Relaxed structures: CdTiSeO6

In CdTiSeO6, every Ti atom was replaced by Zr or Sn. Each began in the structure of CdTiSeO6, and the atoms and the lattice relaxed within its symmetry.

CdTiSeO6 (P312), relaxed in PBEsol (VASP):
{"group": "P312", "cell": {"a": 5.012, "c": 4.785}, "sites": [["Cd", "1a", 0, 0, 0], ["O", "6l", 0.3837, 0.0206, 0.286], ["Se", "1f", "2/3", "1/3", 0.5], ["Ti", "1d", "1/3", "2/3", 0.5]]}

CdTiSeO6 (P312), relaxed in LDA+U (our DFT code):
{"group": "P312", "cell": {"a": 4.97, "c": 4.677}, "sites": [["Cd", "1a", 0, 0, 0], ["O", "6l", 0.3833, 0.0221, 0.2837], ["Se", "1f", "2/3", "1/3", 0.5], ["Ti", "1d", "1/3", "2/3", 0.5]]}

CdTiSeO6 (P312), relaxed in LAK (VASP):
{"group": "P312", "cell": {"a": 5.046, "c": 4.838}, "sites": [["Cd", "1a", 0, 0, 0], ["O", "6l", 0.3865, 0.0238, 0.2888], ["Se", "1f", "2/3", "1/3", 0.5], ["Ti", "1d", "1/3", "2/3", 0.5]]}

CdTiSeO6 (P312), relaxed in B1WC (VASP):
{"group": "P312", "cell": {"a": 4.972, "c": 4.77}, "sites": [["Cd", "1a", 0, 0, 0], ["O", "6l", 0.385, 0.0226, 0.2881], ["Se", "1f", "2/3", "1/3", 0.5], ["Ti", "1d", "1/3", "2/3", 0.5]]}

CdTiSeO6 (P312), relaxed in LDA (CP2K):
{"group": "P312", "cell": {"a": 4.987, "c": 4.718}, "sites": [["Cd", "1a", 0, 0, 0], ["O", "6l", 0.3829, 0.0182, 0.2834], ["Se", "1f", "2/3", "1/3", 0.5], ["Ti", "1d", "1/3", "2/3", 0.5]]}

CdZrSeO6 (P312), relaxed in PBEsol (VASP):
{"group": "P312", "cell": {"a": 5.222, "c": 4.721}, "sites": [["Cd", "1a", 0, 0, 0], ["O", "6l", 0.3867, 0.038, 0.2823], ["Se", "1f", "2/3", "1/3", 0.5], ["Zr", "1d", "1/3", "2/3", 0.5]]}

CdZrSeO6 (P312), relaxed in r2SCAN (our DFT code):
{"group": "P312", "cell": {"a": 5.213, "c": 4.737}, "sites": [["Cd", "1a", 0, 0, 0], ["O", "6l", 0.388, 0.0404, 0.284], ["Se", "1f", "2/3", "1/3", 0.5], ["Zr", "1d", "1/3", "2/3", 0.5]]}

CdZrSeO6 (P312), relaxed in LDA+U (our DFT code):
{"group": "P312", "cell": {"a": 5.173, "c": 4.613}, "sites": [["Cd", "1a", 0, 0, 0], ["O", "6l", 0.3861, 0.039, 0.28], ["Se", "1f", "2/3", "1/3", 0.5], ["Zr", "1d", "1/3", "2/3", 0.5]]}

CdZrSeO6 (P312), relaxed in LAK (VASP):
{"group": "P312", "cell": {"a": 5.255, "c": 4.774}, "sites": [["Cd", "1a", 0, 0, 0], ["O", "6l", 0.3895, 0.0407, 0.2852], ["Se", "1f", "2/3", "1/3", 0.5], ["Zr", "1d", "1/3", "2/3", 0.5]]}

CdZrSeO6 (P312), relaxed in B1WC (VASP):
{"group": "P312", "cell": {"a": 5.187, "c": 4.702}, "sites": [["Cd", "1a", 0, 0, 0], ["O", "6l", 0.3882, 0.0403, 0.2842], ["Se", "1f", "2/3", "1/3", 0.5], ["Zr", "1d", "1/3", "2/3", 0.5]]}

CdZrSeO6 (P312), relaxed in LDA (CP2K):
{"group": "P312", "cell": {"a": 5.198, "c": 4.648}, "sites": [["Cd", "1a", 0, 0, 0], ["O", "6l", 0.3857, 0.0358, 0.2795], ["Se", "1f", "2/3", "1/3", 0.5], ["Zr", "1d", "1/3", "2/3", 0.5]]}

CdSnSeO6 (P312), relaxed in PBEsol (VASP):
{"group": "P312", "cell": {"a": 5.143, "c": 4.793}, "sites": [["Cd", "1a", 0, 0, 0], ["O", "6l", 0.3853, 0.0343, 0.2805], ["Se", "1f", "2/3", "1/3", 0.5], ["Sn", "1d", "1/3", "2/3", 0.5]]}

CdSnSeO6 (P312), relaxed in LDA+U (our DFT code):
{"group": "P312", "cell": {"a": 5.091, "c": 4.686}, "sites": [["Cd", "1a", 0, 0, 0], ["O", "6l", 0.3845, 0.0348, 0.2784], ["Se", "1f", "2/3", "1/3", 0.5], ["Sn", "1d", "1/3", "2/3", 0.5]]}

CdSnSeO6 (P312), relaxed in LAK (VASP):
{"group": "P312", "cell": {"a": 5.154, "c": 4.845}, "sites": [["Cd", "1a", 0, 0, 0], ["O", "6l", 0.3871, 0.0347, 0.2847], ["Se", "1f", "2/3", "1/3", 0.5], ["Sn", "1d", "1/3", "2/3", 0.5]]}

CdSnSeO6 (P312), relaxed in B1WC (VASP):
{"group": "P312", "cell": {"a": 5.1, "c": 4.776}, "sites": [["Cd", "1a", 0, 0, 0], ["O", "6l", 0.3859, 0.0356, 0.2835], ["Se", "1f", "2/3", "1/3", 0.5], ["Sn", "1d", "1/3", "2/3", 0.5]]}

CdSnSeO6 (P312), relaxed in LDA (CP2K):
{"group": "P312", "cell": {"a": 5.105, "c": 4.726}, "sites": [["Cd", "1a", 0, 0, 0], ["O", "6l", 0.3847, 0.0306, 0.2781], ["Se", "1f", "2/3", "1/3", 0.5], ["Sn", "1d", "1/3", "2/3", 0.5]]}

CdZrSeO6 (P312), held on the lattice of CdTiSeO6, relaxed in HSE06 (our DFT code):
{"group": "P312", "cell": {"a": 4.979, "c": 4.833}, "sites": [["Cd", "1a", 0, 0, 0], ["O", "6l", 0.3831, 0.0415, 0.2854], ["Se", "1f", "2/3", "1/3", 0.5], ["Zr", "1d", "1/3", "2/3", 0.5]]}

CdZrSeO6 (P312), held on the lattice of CdTiSeO6, relaxed in PBEsol (VASP):
{"group": "P312", "cell": {"a": 5.012, "c": 4.785}, "sites": [["Cd", "1a", 0, 0, 0], ["O", "6l", 0.3812, 0.0383, 0.2798], ["Se", "1f", "2/3", "1/3", 0.5], ["Zr", "1d", "1/3", "2/3", 0.5]]}

CdZrSeO6 (P312), held on the lattice of CdTiSeO6, relaxed in r2SCAN (our DFT code):
{"group": "P312", "cell": {"a": 4.999, "c": 4.8}, "sites": [["Cd", "1a", 0, 0, 0], ["O", "6l", 0.3821, 0.0406, 0.2819], ["Se", "1f", "2/3", "1/3", 0.5], ["Zr", "1d", "1/3", "2/3", 0.5]]}

CdZrSeO6 (P312), held on the lattice of CdTiSeO6, relaxed in LDA+U (our DFT code):
{"group": "P312", "cell": {"a": 4.97, "c": 4.677}, "sites": [["Cd", "1a", 0, 0, 0], ["O", "6l", 0.381, 0.0393, 0.2775], ["Se", "1f", "2/3", "1/3", 0.5], ["Zr", "1d", "1/3", "2/3", 0.5]]}

CdZrSeO6 (P312), held on the lattice of CdTiSeO6, relaxed in LAK (VASP):
{"group": "P312", "cell": {"a": 5.046, "c": 4.838}, "sites": [["Cd", "1a", 0, 0, 0], ["O", "6l", 0.384, 0.041, 0.2834], ["Se", "1f", "2/3", "1/3", 0.5], ["Zr", "1d", "1/3", "2/3", 0.5]]}

CdZrSeO6 (P312), held on the lattice of CdTiSeO6, relaxed in B1WC (VASP):
{"group": "P312", "cell": {"a": 4.972, "c": 4.77}, "sites": [["Cd", "1a", 0, 0, 0], ["O", "6l", 0.3821, 0.0405, 0.2819], ["Se", "1f", "2/3", "1/3", 0.5], ["Zr", "1d", "1/3", "2/3", 0.5]]}

CdZrSeO6 (P312), held on the lattice of CdTiSeO6, relaxed in LDA (CP2K):
{"group": "P312", "cell": {"a": 4.987, "c": 4.718}, "sites": [["Cd", "1a", 0, 0, 0], ["O", "6l", 0.3808, 0.0362, 0.277], ["Se", "1f", "2/3", "1/3", 0.5], ["Zr", "1d", "1/3", "2/3", 0.5]]}
